Relaxed structures: Pcca BiGaO3(001) on P21/c TaON(100)

1 cell of BiGaO3(001) on 1 of TaON(100), with [010] along [010]; the film is strained by −2.2% and −4.4% in the plane and +4.0% along its normal. The learned potential PET-MAD placed the film on the substrate, for up to three pairs of terminations. DFT then relaxed up to 6 Å on each side of the interface, with the rest of the substrate held and the rest of the film rigid, and the same atoms of each slab alone.

The interface (8 Bi, 8 Ga, 16 N, 40 O and 16 Ta atoms), relaxed in r2SCAN+rVV10:
88
Lattice="5.0313 0 0 0 5.1739 0 0 0 53.76" pbc="T T F"
O 1.169 0.209 7.014
O 1.349 2.797 7.014
Ta 2.157 1.401 8.156
Ta 0.357 3.987 8.159
N 3.767 0.172 8.747
N 3.779 2.757 8.749
N 1.295 0.059 9.501
N 1.22 2.645 9.502
Ta 4.754 1.399 10.116
Ta 2.793 3.986 10.114
O 3.395 2.288 11.242
O 4.152 4.875 11.241
O 0.858 1.373 11.895
O 1.659 3.96 11.893
Ta 2.291 2.242 12.998
Ta 0.225 4.829 12.998
N 3.742 0.995 13.73
N 3.805 3.582 13.73
N 1.29 0.886 14.289
N 1.226 3.473 14.289
Ta 4.807 2.226 15.02
Ta 2.74 4.813 15.02
O 4.168 0.496 16.144
O 3.379 3.083 16.144
O 0.864 2.208 16.762
O 1.652 4.795 16.762
Ta 0.225 0.478 17.886
Ta 2.291 3.065 17.886
N 3.742 1.818 18.618
N 3.805 4.405 18.618
N 1.29 1.709 19.177
N 1.226 4.296 19.177
Ta 2.74 0.463 19.908
Ta 4.807 3.049 19.908
O 4.169 1.315 21.03
O 3.375 3.913 21.022
O 1.635 0.439 21.655
O 0.863 3.022 21.656
Ta 0.236 1.294 22.794
Ta 2.265 3.893 22.761
N 3.723 2.644 23.416
N 3.779 0.062 23.481
N 1.29 2.547 24.103
N 1.23 5.111 24.108
Ta 4.727 3.873 24.696
Ta 2.78 1.319 24.831
O 4.164 2.305 25.83
O 3.754 4.862 26.039
O 1.911 1.255 26.602
Ga 3.11 0.424 27.807
Bi 0.751 2.724 27.842
O 4.788 0.846 28.446
O 2.261 4.303 28.805
O 2.227 1.75 29.147
O 4.898 3.35 29.884
Bi 0.859 0.105 30.22
Ga 3.241 2.713 30.381
O 3.752 1.254 31.484
O 2.403 3.842 31.595
Ga 3.131 0 32.697
Bi 0.613 2.584 32.933
O 1.776 0.789 33.631
O 4.469 4.368 33.642
O 4.469 1.78 34.59
O 1.776 3.376 34.607
Bi 0.613 5.172 35.302
Ga 3.13 2.581 35.538
O 2.435 1.288 36.685
O 3.824 3.874 36.686
Ga 3.129 5.169 37.833
Bi 0.613 2.585 38.074
O 4.479 0.791 38.768
O 1.786 4.372 38.778
O 1.782 1.786 39.736
O 4.476 3.38 39.738
Bi 0.612 5.17 40.438
Ga 3.126 2.587 40.676
O 3.852 1.291 41.807
O 2.461 3.859 41.841
Ga 2.997 0.119 42.949
Bi 0.463 2.619 43.238
O 1.393 0.7 43.588
O 4.089 4.356 44.114
O 4.054 1.729 44.717
O 1.393 3.305 45.119
Ga 3.185 3.203 45.412
Bi 0.323 0.114 45.753
O 3.861 4.186 46.755

The strained slab of Pcca BiGaO3(001) alone (8 Bi, 8 Ga and 24 O atoms), relaxed in r2SCAN+rVV10:
40
Lattice="5.0313 0 0 0 5.1739 0 0 0 33.6" pbc="T T F"
O 2.401 1.613 6.737
Bi 0.9 2.705 7.737
Ga 3.075 0.628 8.078
O 4.868 0.736 8.368
O 2.204 4.324 8.759
O 2.178 1.775 9.377
O 4.872 3.291 9.888
Bi 0.771 0.031 10.246
Ga 3.271 2.71 10.543
O 3.804 1.291 11.656
O 2.416 3.904 11.659
Ga 3.129 0.014 12.813
Bi 0.61 2.598 13.049
O 1.773 0.803 13.747
O 4.467 4.382 13.758
O 4.467 1.794 14.706
O 1.774 3.39 14.723
Bi 0.611 0.011 15.418
Ga 3.127 2.595 15.654
O 2.433 1.301 16.801
O 3.821 3.888 16.802
Ga 3.126 0.008 17.949
Bi 0.611 2.599 18.19
O 4.477 0.805 18.884
O 1.784 4.385 18.894
O 1.78 1.799 19.852
O 4.474 3.394 19.854
Bi 0.61 0.01 20.554
Ga 3.124 2.6 20.792
O 3.849 1.305 21.923
O 2.459 3.873 21.957
Ga 2.995 0.133 23.065
Bi 0.461 2.633 23.354
O 1.39 0.714 23.704
O 4.087 4.37 24.23
O 4.051 1.743 24.833
O 1.39 3.319 25.235
Ga 3.183 3.217 25.528
Bi 0.32 0.127 25.869
O 3.859 4.2 26.871
